Relaxed structures: Cmcm HfSi2(010) on P6/mmm LaZn5(10-10)

10 cells of HfSi2(010) on 6 of LaZn5(10-10), with [201] along [0001]; the film is strained by +2.6% and −0.3% in the plane and −0.8% along its normal. The learned potential PET-MAD placed the film on the substrate, for up to three pairs of terminations. DFT then relaxed up to 6 Å on each side of the interface, with the rest of the substrate held and the rest of the film rigid, and the same atoms of each slab alone.

The interface (40 Hf, 18 La, 80 Si and 90 Zn atoms), relaxed in r2SCAN+rVV10:
228
Lattice="8.3659 0 0 0 16.2294 0 0 0 40.32" pbc="T T F"
Zn 2.087 1.277 6.705
Zn 6.269 1.277 6.705
Zn 2.086 4.127 6.709
Zn 6.269 4.127 6.709
Zn 2.087 6.687 6.705
Zn 6.269 6.687 6.705
Zn 2.086 9.537 6.709
Zn 6.269 9.537 6.709
Zn 2.087 12.097 6.705
Zn 6.269 12.097 6.705
Zn 2.086 14.946 6.709
Zn 6.269 14.946 6.709
Zn 4.177 2.7 7.059
Zn 8.36 2.7 7.059
Zn 4.177 8.11 7.059
Zn 8.36 8.11 7.059
Zn 4.177 13.519 7.059
Zn 8.36 13.519 7.059
La 0 5.407 8.719
La 4.184 5.407 8.719
La 0 10.817 8.719
La 4.184 10.817 8.719
La 0 16.227 8.719
La 4.184 16.227 8.719
Zn 2.089 2.702 8.88
Zn 6.272 2.702 8.88
Zn 2.089 8.112 8.88
Zn 6.272 8.112 8.88
Zn 2.089 13.522 8.88
Zn 6.272 13.522 8.88
Zn 4.181 2.702 10.346
Zn 8.364 2.702 10.346
Zn 4.181 8.111 10.346
Zn 8.364 8.111 10.346
Zn 4.181 13.521 10.346
Zn 8.364 13.521 10.346
Zn 2.09 1.341 11.12
Zn 6.273 1.341 11.12
Zn 2.091 4.071 11.113
Zn 6.273 4.071 11.113
Zn 2.09 6.751 11.12
Zn 6.273 6.751 11.12
Zn 2.091 9.48 11.113
Zn 6.273 9.48 11.113
Zn 2.09 12.161 11.12
Zn 6.273 12.161 11.12
Zn 2.091 14.89 11.113
Zn 6.273 14.89 11.113
Zn 0 0 11.86
Zn 4.183 0 11.86
Zn 0 5.41 11.86
Zn 4.183 5.41 11.86
Zn 0 10.82 11.86
Zn 4.183 10.82 11.86
Zn 2.091 0 13.422
Zn 6.274 0 13.422
La 0 2.705 13.422
La 4.183 2.705 13.422
Zn 2.091 5.41 13.422
Zn 6.274 5.41 13.422
La 0 8.115 13.422
La 4.183 8.115 13.422
Zn 2.091 10.82 13.422
Zn 6.274 10.82 13.422
La 0 13.524 13.422
La 4.183 13.524 13.422
Zn 4.199 5.475 15.022
Zn 8.304 10.763 15.017
Zn 0.018 16.148 15.023
Zn 4.171 0.015 15.114
Zn 0.04 5.385 15.069
Zn 4.17 10.878 15.112
Zn 6.316 1.26 15.555
Zn 6.257 4.094 15.553
Zn 2.068 6.771 15.617
Zn 2.098 9.476 15.592
Zn 6.317 12.235 15.596
Zn 1.986 12.144 15.734
Zn 2.17 14.878 15.706
Zn 1.996 1.363 15.774
Zn 6.363 6.782 15.784
Zn 6.134 9.516 15.809
Zn 2.246 4.129 15.964
Zn 6.235 14.878 16
Zn 4.102 2.455 16.513
Zn 0.105 3.068 16.508
Zn 4.239 7.866 16.606
Zn 8.194 8.39 16.572
Zn 4.287 13.315 16.56
Zn 0.09 13.904 16.683
Zn 6.3 2.622 17.521
Zn 1.967 8.215 17.723
Zn 2.275 13.086 17.987
La 7.959 11.274 18.139
La 8.293 0.515 18.166
La 4.593 5.063 18.164
La 0.31 5.729 18.311
La 3.925 10.406 18.358
La 3.824 16.061 18.38
Zn 2.269 2.972 18.479
Zn 6.711 14.11 18.985
Zn 6.085 8.031 19.058
Zn 4.486 13.208 19.176
Zn 0.215 8.676 19.331
Zn 7.628 3.178 19.41
Zn 3.493 7.442 19.373
Zn 0.87 14.342 19.377
Zn 5.095 2.283 19.519
Si 2.608 5.464 20.469
Si 6.062 12.022 20.512
Si 1.087 2.256 20.586
Si 1.164 10.529 20.601
Si 2.692 13.684 20.739
Si 6.021 4.084 20.879
Si 7.671 7.102 20.879
Si 7.672 15.313 20.931
Si 4.416 8.934 20.966
Si 4.349 0.704 21.209
Hf 3.48 3.169 21.612
Hf 1.851 8.01 21.61
Hf 6.927 9.627 21.59
Hf 1.808 16.096 21.639
Hf 6.881 1.519 21.678
Hf 0.206 4.701 21.692
Hf 5.161 6.457 21.656
Hf 3.547 11.332 21.69
Hf 0.136 12.829 21.659
Hf 5.223 14.478 21.656
Si 0.193 0.697 23.716
Si 2.678 1.515 23.731
Si 5.196 2.336 23.718
Si 7.721 3.139 23.746
Si 1.866 3.947 23.723
Si 4.365 4.774 23.714
Si 6.867 5.574 23.712
Si 1.027 6.39 23.72
Si 3.501 7.202 23.713
Si 6.057 8.022 23.73
Si 0.198 8.817 23.697
Si 2.699 9.636 23.722
Si 5.227 10.447 23.702
Si 7.716 11.234 23.72
Si 1.854 12.062 23.721
Si 6.876 13.674 23.725
Si 1.02 14.483 23.725
Si 3.519 15.309 23.712
Si 4.372 12.882 23.75
Si 6.047 16.114 23.751
Hf 4.369 0.705 25.834
Hf 1.022 2.328 25.834
Hf 6.042 3.951 25.834
Hf 2.696 5.574 25.834
Hf 7.715 7.197 25.834
Hf 4.369 8.819 25.834
Hf 1.022 10.443 25.834
Hf 6.042 12.065 25.834
Hf 2.696 13.688 25.834
Hf 7.715 15.311 25.834
Si 6.879 1.517 26.572
Si 3.533 3.139 26.572
Si 0.186 4.763 26.572
Si 5.206 6.385 26.572
Si 1.86 8.008 26.572
Si 6.879 9.631 26.572
Si 3.533 11.254 26.572
Si 0.186 12.877 26.572
Si 5.206 14.5 26.572
Si 1.86 16.123 26.572
Si 2.7 1.515 28.124
Si 7.72 3.138 28.124
Si 4.373 4.761 28.124
Si 1.027 6.384 28.124
Si 6.046 8.007 28.124
Si 2.7 9.63 28.124
Si 7.72 11.253 28.124
Si 4.373 12.876 28.124
Si 1.027 14.498 28.124
Si 6.046 16.121 28.124
Hf 0.19 0.705 28.863
Hf 5.209 2.328 28.863
Hf 1.863 3.951 28.863
Hf 6.882 5.574 28.863
Hf 3.536 7.197 28.863
Hf 0.19 8.819 28.863
Hf 5.209 10.442 28.863
Hf 1.863 12.065 28.863
Hf 6.882 13.688 28.863
Hf 3.536 15.311 28.863
Si 4.372 0.706 30.976
Si 6.882 1.517 30.961
Si 1.026 2.329 30.976
Si 3.536 3.14 30.961
Si 6.045 3.952 30.976
Si 0.19 4.763 30.961
Si 2.699 5.575 30.976
Si 5.209 6.386 30.961
Si 7.718 7.198 30.976
Si 1.863 8.009 30.961
Si 4.372 8.821 30.976
Si 6.882 9.632 30.961
Si 1.026 10.444 30.976
Si 3.536 11.255 30.961
Si 6.045 12.067 30.976
Si 0.19 12.877 30.961
Si 2.699 13.69 30.976
Si 5.209 14.5 30.961
Si 7.718 15.313 30.976
Si 1.863 16.123 30.961
Hf 2.697 1.515 33.029
Hf 7.716 3.138 33.029
Hf 4.37 4.761 33.029
Hf 1.024 6.384 33.029
Hf 6.043 8.007 33.029
Hf 2.697 9.63 33.029
Hf 7.716 11.252 33.029
Hf 4.37 12.876 33.029
Hf 1.024 14.498 33.029
Hf 6.043 16.121 33.029
Si 0.188 0.704 33.709
Si 5.207 2.327 33.709
Si 1.861 3.95 33.709
Si 6.88 5.573 33.709
Si 3.534 7.196 33.709
Si 0.188 8.819 33.709
Si 5.207 10.442 33.709
Si 1.861 12.065 33.709
Si 6.88 13.688 33.709
Si 3.534 15.311 33.709

The strained slab of Cmcm HfSi2(010) alone (40 Hf and 80 Si atoms), relaxed in r2SCAN+rVV10:
120
Lattice="8.3659 0 0 0 16.2294 0 0 0 25.92" pbc="T T F"
Si 4.367 0.69 6.721
Si 1.02 2.313 6.722
Si 6.04 3.936 6.721
Si 2.693 5.559 6.721
Si 7.713 7.182 6.721
Si 4.367 8.805 6.722
Si 1.02 10.428 6.721
Si 6.04 12.05 6.722
Si 2.694 13.673 6.721
Si 7.713 15.296 6.721
Hf 6.876 1.501 7.272
Hf 3.53 3.124 7.272
Hf 0.184 4.747 7.272
Hf 5.203 6.37 7.272
Hf 1.857 7.993 7.272
Hf 6.877 9.616 7.272
Hf 3.53 11.239 7.272
Hf 0.184 12.862 7.272
Hf 5.203 14.485 7.272
Hf 1.857 16.108 7.272
Si 0.184 0.69 9.341
Si 5.204 2.313 9.341
Si 1.857 3.936 9.341
Si 6.877 5.559 9.341
Si 3.53 7.182 9.341
Si 0.184 8.805 9.341
Si 5.204 10.428 9.341
Si 1.857 12.05 9.341
Si 6.877 13.673 9.341
Si 3.53 15.296 9.341
Si 2.694 1.501 9.356
Si 7.713 3.124 9.356
Si 4.367 4.747 9.356
Si 1.02 6.37 9.356
Si 6.04 7.993 9.356
Si 2.694 9.616 9.356
Si 7.713 11.239 9.356
Si 4.367 12.862 9.356
Si 1.02 14.485 9.356
Si 6.04 16.108 9.356
Hf 4.367 0.69 11.447
Hf 1.02 2.313 11.447
Hf 6.04 3.936 11.447
Hf 2.693 5.559 11.447
Hf 7.713 7.182 11.447
Hf 4.367 8.805 11.447
Hf 1.02 10.428 11.447
Hf 6.04 12.05 11.447
Hf 2.693 13.673 11.447
Hf 7.713 15.296 11.447
Si 6.877 1.502 12.186
Si 3.531 3.125 12.186
Si 0.184 4.748 12.186
Si 5.204 6.371 12.186
Si 1.858 7.994 12.186
Si 6.877 9.616 12.186
Si 3.531 11.239 12.186
Si 0.184 12.862 12.186
Si 5.204 14.485 12.186
Si 1.858 16.108 12.186
Si 2.698 1.5 13.737
Si 7.718 3.123 13.737
Si 4.371 4.746 13.737
Si 1.025 6.369 13.737
Si 6.044 7.992 13.737
Si 2.698 9.615 13.737
Si 7.718 11.238 13.737
Si 4.371 12.861 13.737
Si 1.025 14.484 13.737
Si 6.044 16.107 13.737
Hf 0.188 0.69 14.477
Hf 5.207 2.313 14.477
Hf 1.861 3.936 14.477
Hf 6.88 5.559 14.477
Hf 3.534 7.182 14.477
Hf 0.188 8.805 14.477
Hf 5.207 10.428 14.477
Hf 1.861 12.05 14.477
Hf 6.88 13.673 14.477
Hf 3.534 15.296 14.477
Si 4.37 0.692 16.589
Si 6.88 1.502 16.575
Si 1.024 2.314 16.589
Si 3.534 3.125 16.575
Si 6.043 3.937 16.589
Si 0.188 4.748 16.575
Si 2.697 5.56 16.589
Si 5.207 6.371 16.575
Si 7.716 7.183 16.589
Si 1.861 7.994 16.575
Si 4.37 8.806 16.589
Si 6.88 9.617 16.575
Si 1.024 10.429 16.589
Si 3.534 11.24 16.575
Si 6.043 12.052 16.589
Si 0.188 12.863 16.575
Si 2.697 13.675 16.589
Si 5.207 14.486 16.575
Si 7.716 15.298 16.589
Si 1.861 16.108 16.575
Hf 2.695 1.5 18.642
Hf 7.714 3.123 18.642
Hf 4.368 4.746 18.642
Hf 1.022 6.369 18.642
Hf 6.041 7.992 18.642
Hf 2.695 9.615 18.642
Hf 7.714 11.238 18.642
Hf 4.368 12.861 18.642
Hf 1.022 14.483 18.642
Hf 6.041 16.107 18.642
Si 0.186 0.69 19.322
Si 5.205 2.312 19.322
Si 1.859 3.935 19.322
Si 6.878 5.558 19.322
Si 3.532 7.181 19.322
Si 0.186 8.804 19.322
Si 5.205 10.427 19.322
Si 1.859 12.05 19.322
Si 6.878 13.673 19.322
Si 3.532 15.296 19.322

The interface (40 Hf, 18 La, 80 Si and 90 Zn atoms), relaxed in r2SCAN+rVV10:
228
Lattice="8.3659 0 0 0 16.2294 0 0 0 40.32" pbc="T T F"
Zn 2.088 0.001 7.144
Zn 6.271 0.001 7.144
La 4.181 2.705 7.055
La 8.364 2.705 7.055
Zn 2.088 5.41 7.144
Zn 6.271 5.41 7.144
La 4.181 8.115 7.055
La 8.364 8.115 7.055
Zn 2.088 10.82 7.144
Zn 6.271 10.82 7.144
La 4.181 13.525 7.055
La 8.364 13.525 7.055
Zn 4.179 0.002 8.593
Zn 8.362 0.002 8.593
Zn 4.179 5.412 8.593
Zn 8.362 5.412 8.593
Zn 4.179 10.821 8.593
Zn 8.362 10.821 8.593
Zn 2.088 1.387 9.366
Zn 6.271 1.387 9.366
Zn 2.088 4.02 9.363
Zn 6.271 4.02 9.363
Zn 2.088 6.797 9.366
Zn 6.271 6.797 9.366
Zn 2.088 9.43 9.363
Zn 6.271 9.43 9.363
Zn 2.088 12.207 9.366
Zn 6.271 12.207 9.366
Zn 2.088 14.84 9.363
Zn 6.271 14.84 9.363
Zn 4.18 2.704 10.152
Zn 8.363 2.704 10.152
Zn 4.18 8.114 10.152
Zn 8.363 8.114 10.152
Zn 4.18 13.523 10.152
Zn 8.363 13.523 10.152
La 0.002 0 11.682
La 4.184 0 11.682
Zn 2.089 2.702 11.689
Zn 6.271 2.702 11.689
La 0.002 5.41 11.682
La 4.184 5.41 11.682
Zn 2.089 8.112 11.689
Zn 6.271 8.112 11.689
La 0.002 10.82 11.682
La 4.184 10.82 11.682
Zn 2.089 13.521 11.689
Zn 6.271 13.521 11.689
Zn 0 2.705 13.208
Zn 4.183 2.705 13.208
Zn 0 8.115 13.208
Zn 4.183 8.115 13.208
Zn 0 13.524 13.208
Zn 4.183 13.524 13.208
Zn 2.091 1.353 13.989
Zn 6.274 1.353 13.989
Zn 2.091 4.057 13.989
Zn 6.274 4.057 13.989
Zn 2.091 6.762 13.989
Zn 6.274 6.762 13.989
Zn 2.091 9.467 13.989
Zn 6.274 9.467 13.989
Zn 2.091 12.172 13.989
Zn 6.274 12.172 13.989
Zn 2.091 14.877 13.989
Zn 6.274 14.877 13.989
Zn 4.186 5.359 14.733
Zn 0.001 10.813 14.725
Zn 4.182 0.021 14.762
Zn 8.357 5.399 14.753
Zn 4.196 10.854 14.762
Zn 8.363 16.136 14.767
La 8.337 2.51 16.296
Zn 6.163 5.427 16.253
Zn 2.192 5.464 16.254
La 4.204 8.169 16.253
Zn 2.096 10.814 16.314
La 0.003 13.435 16.314
La 4.215 13.547 16.345
Zn 2.137 0.026 16.375
La 0.031 8.22 16.351
Zn 6.322 10.796 16.385
Zn 6.212 16.163 16.429
La 4.124 2.668 16.48
Zn 8.326 5.349 17.328
Zn 4.253 5.647 17.98
Zn 4.149 10.727 18.047
Zn 0.111 16.161 18.095
Zn 1.861 4.105 18.416
Zn 2.072 6.953 18.413
Zn 2.022 12.222 18.388
Zn 2.232 14.765 18.41
Zn 4.14 0.076 18.537
Zn 6.162 4.032 18.478
Zn 0.129 10.643 18.489
Zn 6.292 1.315 18.627
Zn 6.591 6.764 18.624
Zn 6.345 9.35 18.612
Zn 6.298 12.127 18.56
Zn 6.364 14.685 18.569
Zn 2.082 1.53 19.127
Zn 2.217 9.37 19.145
Zn 4.443 7.872 19.29
Zn 8.068 2.868 19.406
Zn 4.085 12.855 19.495
Zn 0.233 13.848 19.475
Zn 3.918 3.97 19.622
Zn 0.297 5.755 19.667
Si 7.129 10.832 20.707
Si 5.528 15.729 20.718
Hf 8.02 8.373 20.897
Hf 8.049 0.287 20.997
Hf 4.597 10.103 21.011
Hf 4.665 1.888 21.136
Hf 1.306 11.637 21.113
Hf 3.005 14.946 21.127
Hf 6.313 5.15 21.204
Hf 2.905 6.701 21.204
Hf 6.341 13.29 21.227
Hf 1.39 3.576 21.328
Si 5.46 7.616 21.651
Si 2.115 9.198 21.734
Si 2.179 1.118 21.785
Si 7.191 2.713 21.791
Si 3.861 4.332 21.947
Si 3.83 12.506 21.886
Si 0.472 14.081 21.875
Si 0.426 5.987 21.981
Si 6.391 9.346 23.023
Si 6.299 0.951 23.124
Si 7.963 12.321 23.179
Si 4.719 14.242 23.189
Si 4.69 6.015 23.344
Si 2.974 10.827 23.309
Si 1.327 15.725 23.338
Si 2.994 2.707 23.416
Si 7.975 4.329 23.413
Si 1.325 7.622 23.384
Hf 3.813 0.305 24.118
Hf 0.45 1.893 24.085
Hf 5.504 3.503 24.102
Hf 2.159 5.169 24.126
Hf 7.158 6.842 24.081
Hf 3.865 8.43 24.059
Hf 0.492 10.01 24.089
Hf 5.462 11.684 24.088
Hf 2.155 13.278 24.071
Hf 7.223 14.857 24.099
Si 8.009 0.295 26.18
Si 2.156 1.105 26.173
Si 4.662 1.918 26.18
Si 7.175 2.728 26.173
Si 1.316 3.541 26.18
Si 3.829 4.351 26.173
Si 6.335 5.164 26.18
Si 0.483 5.973 26.173
Si 2.989 6.787 26.18
Si 5.502 7.597 26.173
Si 8.009 8.41 26.18
Si 2.156 9.219 26.173
Si 4.662 10.033 26.18
Si 7.175 10.842 26.173
Si 1.316 11.656 26.18
Si 3.829 12.465 26.173
Si 6.335 13.279 26.18
Si 0.483 14.088 26.173
Si 2.989 14.902 26.18
Si 5.502 15.711 26.173
Hf 6.333 1.107 28.269
Hf 2.987 2.73 28.269
Hf 8.006 4.353 28.269
Hf 4.66 5.976 28.269
Hf 1.313 7.598 28.269
Hf 6.333 9.221 28.269
Hf 2.987 10.844 28.269
Hf 8.006 12.467 28.269
Hf 4.66 14.09 28.269
Hf 1.313 15.713 28.269
Si 3.824 0.295 29.008
Si 0.478 1.918 29.008
Si 5.497 3.541 29.008
Si 2.151 5.164 29.008
Si 7.17 6.787 29.008
Si 3.824 8.41 29.008
Si 0.478 10.033 29.008
Si 5.497 11.656 29.008
Si 2.151 13.279 29.008
Si 7.17 14.902 29.008
Si 8.008 0.295 30.59
Si 4.662 1.918 30.59
Si 1.316 3.541 30.59
Si 6.335 5.164 30.59
Si 2.989 6.787 30.59
Si 8.008 8.41 30.59
Si 4.662 10.033 30.59
Si 1.316 11.656 30.59
Si 6.335 13.279 30.59
Si 2.989 14.902 30.59
Hf 2.152 1.106 31.215
Hf 7.171 2.729 31.215
Hf 3.825 4.352 31.215
Hf 0.479 5.975 31.215
Hf 5.498 7.598 31.215
Hf 2.152 9.22 31.215
Hf 7.171 10.843 31.215
Hf 3.825 12.466 31.215
Hf 0.479 14.089 31.215
Hf 5.498 15.712 31.215
Si 3.824 0.297 33.344
Si 0.477 1.92 33.344
Si 5.497 3.543 33.344
Si 2.15 5.166 33.344
Si 7.17 6.789 33.344
Si 3.824 8.412 33.344
Si 0.477 10.035 33.344
Si 5.497 11.658 33.344
Si 2.15 13.281 33.344
Si 7.17 14.903 33.344
Si 6.344 1.107 33.358
Si 2.998 2.73 33.358
Si 8.018 4.353 33.358
Si 4.671 5.976 33.358
Si 1.325 7.599 33.358
Si 6.344 9.222 33.358
Si 2.998 10.845 33.358
Si 8.018 12.468 33.358
Si 4.671 14.091 33.358
Si 1.325 15.714 33.358

The strained slab of Cmcm HfSi2(010) alone (40 Hf and 80 Si atoms), relaxed in r2SCAN+rVV10:
120
Lattice="8.3659 0 0 0 16.2294 0 0 0 26.88" pbc="T T F"
Si 7.166 10.856 6.98
Si 5.512 15.652 6.994
Si 3.901 4.251 7.149
Si 0.402 6.019 7.212
Hf 4.712 1.823 7.829
Hf 1.381 3.652 7.829
Hf 6.327 5.134 7.818
Hf 2.94 6.611 7.835
Hf 7.964 8.463 7.836
Hf 6.34 13.252 7.801
Hf 7.918 0.233 7.872
Hf 4.766 10.043 7.87
Hf 1.232 11.569 7.865
Hf 3.078 14.933 7.868
Si 2.149 1.118 8.376
Si 2.168 9.154 8.367
Si 3.833 12.448 8.41
Si 0.48 14.056 8.412
Si 7.184 2.715 8.503
Si 5.493 7.561 8.507
Si 6.29 0.929 9.85
Si 3.075 2.825 9.788
Si 8.084 4.5 9.791
Si 4.597 5.78 9.804
Si 1.239 7.452 9.788
Si 7.953 12.294 9.82
Si 4.725 14.212 9.82
Si 6.388 9.348 9.853
Si 2.989 10.789 9.944
Si 1.324 15.715 9.948
Hf 0.489 1.934 10.714
Hf 3.825 8.343 10.716
Hf 2.157 13.252 10.709
Hf 3.78 0.333 10.758
Hf 5.576 3.467 10.753
Hf 2.155 5.138 10.766
Hf 7.104 6.808 10.752
Hf 0.534 9.945 10.758
Hf 5.447 11.699 10.755
Hf 7.232 14.807 10.755
Si 8.011 0.271 12.824
Si 2.159 1.08 12.817
Si 4.665 1.894 12.824
Si 7.178 2.703 12.817
Si 1.319 3.517 12.824
Si 3.832 4.326 12.817
Si 6.338 5.14 12.824
Si 0.485 5.949 12.817
Si 2.992 6.763 12.824
Si 5.505 7.572 12.817
Si 8.011 8.386 12.824
Si 2.159 9.195 12.817
Si 4.665 10.008 12.824
Si 7.178 10.818 12.817
Si 1.319 11.631 12.824
Si 3.832 12.441 12.817
Si 6.338 13.254 12.824
Si 0.485 14.064 12.817
Si 2.992 14.877 12.824
Si 5.505 15.687 12.817
Hf 6.336 1.082 14.914
Hf 2.989 2.705 14.914
Hf 8.009 4.328 14.914
Hf 4.662 5.951 14.914
Hf 1.316 7.574 14.914
Hf 6.336 9.197 14.914
Hf 2.989 10.82 14.914
Hf 8.009 12.443 14.914
Hf 4.662 14.066 14.914
Hf 1.316 15.689 14.914
Si 3.827 0.271 15.652
Si 0.48 1.894 15.652
Si 5.5 3.517 15.652
Si 2.153 5.14 15.652
Si 7.173 6.763 15.652
Si 3.827 8.386 15.652
Si 0.48 10.009 15.652
Si 5.5 11.632 15.652
Si 2.153 13.255 15.652
Si 7.173 14.878 15.652
Si 8.011 0.271 17.235
Si 4.665 1.894 17.235
Si 1.318 3.517 17.235
Si 6.338 5.14 17.235
Si 2.991 6.763 17.235
Si 8.011 8.386 17.235
Si 4.665 10.008 17.235
Si 1.318 11.631 17.235
Si 6.338 13.254 17.235
Si 2.991 14.877 17.235
Hf 2.154 1.081 17.859
Hf 7.174 2.704 17.859
Hf 3.828 4.327 17.859
Hf 0.481 5.95 17.859
Hf 5.501 7.573 17.859
Hf 2.154 9.196 17.859
Hf 7.174 10.819 17.859
Hf 3.828 12.442 17.859
Hf 0.481 14.065 17.859
Hf 5.501 15.688 17.859
Si 3.826 0.273 19.989
Si 6.347 1.083 20.002
Si 0.48 1.896 19.989
Si 3.001 2.706 20.002
Si 5.499 3.518 19.989
Si 8.02 4.329 20.002
Si 2.153 5.141 19.989
Si 4.674 5.952 20.002
Si 7.173 6.764 19.989
Si 1.327 7.575 20.002
Si 3.826 8.387 19.989
Si 6.347 9.198 20.002
Si 0.48 10.01 19.989
Si 3.001 10.821 20.002
Si 5.499 11.633 19.989
Si 8.02 12.444 20.002
Si 2.153 13.256 19.989
Si 4.674 14.066 20.002
Si 7.173 14.879 19.989
Si 1.327 15.689 20.002

The interface (40 Hf, 18 La, 80 Si and 90 Zn atoms), relaxed in r2SCAN+rVV10:
228
Lattice="8.3659 0 0 0 16.2294 0 0 0 40.32" pbc="T T F"
Zn 4.174 5.402 6.503
Zn 8.357 5.402 6.503
Zn 4.174 10.812 6.503
Zn 8.357 10.812 6.503
Zn 4.174 16.221 6.503
Zn 8.357 16.221 6.503
Zn 2.084 1.282 7.272
Zn 6.267 1.282 7.272
Zn 2.086 4.118 7.276
Zn 6.268 4.118 7.276
Zn 2.084 6.692 7.272
Zn 6.267 6.692 7.272
Zn 2.086 9.528 7.276
Zn 6.268 9.528 7.276
Zn 2.084 12.102 7.272
Zn 6.267 12.102 7.272
Zn 2.086 14.937 7.276
Zn 6.268 14.937 7.276
Zn 4.177 2.699 7.606
Zn 8.36 2.699 7.606
Zn 4.177 8.109 7.606
Zn 8.36 8.109 7.606
Zn 4.177 13.518 7.606
Zn 8.36 13.518 7.606
Zn 2.09 2.702 9.449
Zn 6.273 2.702 9.449
Zn 2.09 8.112 9.449
Zn 6.273 8.112 9.449
Zn 2.09 13.522 9.449
Zn 6.273 13.522 9.449
La 0.002 -0.002 9.485
La 4.185 -0.002 9.485
La 0.002 5.408 9.485
La 4.185 5.408 9.485
La 0.002 10.818 9.485
La 4.185 10.818 9.485
Zn -0.001 2.702 11.018
Zn 4.182 2.702 11.018
Zn -0.001 8.112 11.018
Zn 4.182 8.112 11.018
Zn -0.001 13.522 11.018
Zn 4.182 13.522 11.018
Zn 2.091 1.353 11.76
Zn 6.274 1.353 11.76
Zn 2.091 4.057 11.76
Zn 6.274 4.057 11.76
Zn 2.091 6.762 11.76
Zn 6.274 6.762 11.76
Zn 2.091 9.467 11.76
Zn 6.274 9.467 11.76
Zn 2.091 12.172 11.76
Zn 6.274 12.172 11.76
Zn 2.091 14.877 11.76
Zn 6.274 14.877 11.76
Zn 0 0 12.541
Zn 4.183 0 12.541
Zn 0 5.41 12.541
Zn 4.183 5.41 12.541
Zn 0 10.82 12.541
Zn 4.183 10.82 12.541
La 4.186 2.7 14.082
La 8.364 2.706 14.08
Zn 2.12 5.427 14.096
Zn 6.254 5.426 14.092
La 0.012 8.127 14.112
La 4.202 8.11 14.111
Zn 2.089 10.824 14.114
Zn 6.282 10.824 14.113
La 4.175 13.518 14.115
La 8.351 13.535 14.118
Zn 2.068 16.216 14.1
Zn 6.295 16.213 14.094
Zn 8.354 5.419 15.608
Zn 4.195 10.82 15.638
Zn 4.201 16.218 15.626
Zn 8.347 0.017 15.747
Zn 4.209 5.402 15.744
Zn 8.362 10.826 15.666
Zn 2.107 1.35 16.343
Zn 2.082 4.064 16.334
Zn 6.248 1.361 16.414
Zn 6.313 4.061 16.426
Zn 2.103 6.752 16.437
Zn 2.099 9.482 16.444
Zn 2.084 14.893 16.45
Zn 6.301 6.756 16.526
Zn 6.289 9.438 16.459
Zn 2.099 12.171 16.451
Zn 6.264 12.212 16.467
Zn 6.26 14.892 16.538
Zn 8.311 2.593 17.165
Zn 4.248 2.836 17.159
Zn 4.184 8.038 17.236
Zn 0.048 8.107 17.215
Zn 4.147 13.559 17.23
Zn 0.004 13.591 17.253
Zn 2.092 2.715 18.483
La 4.155 0.147 18.68
La 0.058 5.313 18.664
La 0.017 10.832 18.745
La 4.188 10.798 18.705
Zn 2.15 8.159 18.824
Zn 2.059 13.461 18.849
Zn 6.407 8.008 18.926
Zn 6.298 2.734 18.978
La 4.229 5.418 18.954
Zn 6.121 13.651 18.963
La 8.329 16.224 18.952
Si 0.432 7.701 20.639
Si 3.838 14 20.628
Si 2.141 2.754 20.809
Si 5.697 1.178 20.878
Si 6.927 4.304 20.89
Si 5.544 9.207 20.899
Si 2.134 10.874 20.857
Si 7.122 12.529 20.921
Si 3.805 5.977 21.781
Hf 6.373 6.823 21.795
Hf 2.943 8.448 21.756
Hf 1.327 13.283 21.768
Hf 6.26 14.9 21.801
Si 0.462 15.75 21.777
Hf 3.021 0.32 21.864
Hf 8.015 2.02 21.904
Hf 4.622 3.473 21.912
Hf 1.245 5.178 21.859
Hf 7.979 10.063 21.909
Hf 4.674 11.659 21.891
Si 7.156 0.314 23.938
Si 1.332 1.12 23.933
Si 6.32 2.747 23.935
Si 0.454 3.577 23.947
Si 2.94 4.378 23.933
Si 5.483 5.182 23.938
Si 7.98 6.002 23.897
Si 2.118 6.817 23.922
Si 4.651 7.615 23.897
Si 7.168 8.428 23.926
Si 1.32 9.236 23.893
Si 3.804 10.036 23.91
Si 6.321 10.863 23.926
Si 0.472 11.69 23.917
Si 2.962 12.487 23.891
Si 5.471 13.293 23.924
Si 7.988 14.111 23.901
Si 2.159 14.909 23.925
Si 4.659 15.723 23.898
Si 3.819 1.916 23.95
Hf 5.483 1.125 26.036
Hf 2.137 2.748 26.036
Hf 7.157 4.371 26.036
Hf 3.81 5.994 26.036
Hf 0.464 7.616 26.036
Hf 5.483 9.239 26.036
Hf 2.137 10.862 26.036
Hf 7.157 12.485 26.036
Hf 3.81 14.108 26.036
Hf 0.464 15.731 26.036
Si 2.974 0.314 26.774
Si 7.994 1.936 26.774
Si 4.648 3.559 26.774
Si 1.301 5.182 26.774
Si 6.321 6.805 26.774
Si 2.974 8.428 26.774
Si 7.994 10.051 26.774
Si 4.648 11.674 26.774
Si 1.301 13.297 26.774
Si 6.321 14.92 26.774
Si 7.161 0.312 28.326
Si 3.815 1.935 28.326
Si 0.469 3.558 28.326
Si 5.488 5.181 28.326
Si 2.142 6.804 28.326
Si 7.161 8.427 28.326
Si 3.815 10.05 28.326
Si 0.469 11.672 28.326
Si 5.488 13.295 28.326
Si 2.142 14.918 28.326
Hf 1.304 1.125 29.066
Hf 6.324 2.748 29.066
Hf 2.978 4.37 29.066
Hf 7.997 5.993 29.066
Hf 4.651 7.616 29.066
Hf 1.304 9.239 29.066
Hf 6.324 10.862 29.066
Hf 2.978 12.485 29.066
Hf 7.997 14.108 29.066
Hf 4.651 15.731 29.066
Si 2.978 0.314 31.163
Si 5.487 1.126 31.178
Si 7.997 1.937 31.163
Si 2.14 2.749 31.178
Si 4.651 3.56 31.163
Si 7.16 4.372 31.178
Si 1.304 5.183 31.163
Si 3.813 5.995 31.178
Si 6.324 6.806 31.163
Si 0.467 7.618 31.178
Si 2.978 8.428 31.163
Si 5.487 9.241 31.178
Si 7.997 10.051 31.163
Si 2.14 10.864 31.178
Si 4.651 11.674 31.163
Si 7.16 12.487 31.178
Si 1.304 13.297 31.163
Si 3.813 14.11 31.178
Si 6.324 14.92 31.163
Si 0.467 15.733 31.178
Hf 7.158 0.312 33.231
Hf 3.812 1.935 33.231
Hf 0.465 3.558 33.231
Hf 5.485 5.181 33.231
Hf 2.138 6.803 33.231
Hf 7.158 8.427 33.231
Hf 3.812 10.049 33.231
Hf 0.465 11.672 33.231
Hf 5.485 13.295 33.231
Hf 2.138 14.918 33.231
Si 1.302 1.124 33.911
Si 6.322 2.747 33.911
Si 2.976 4.37 33.911
Si 7.995 5.993 33.911
Si 4.649 7.616 33.911
Si 1.302 9.239 33.911
Si 6.322 10.862 33.911
Si 2.976 12.485 33.911
Si 7.995 14.108 33.911
Si 4.649 15.731 33.911
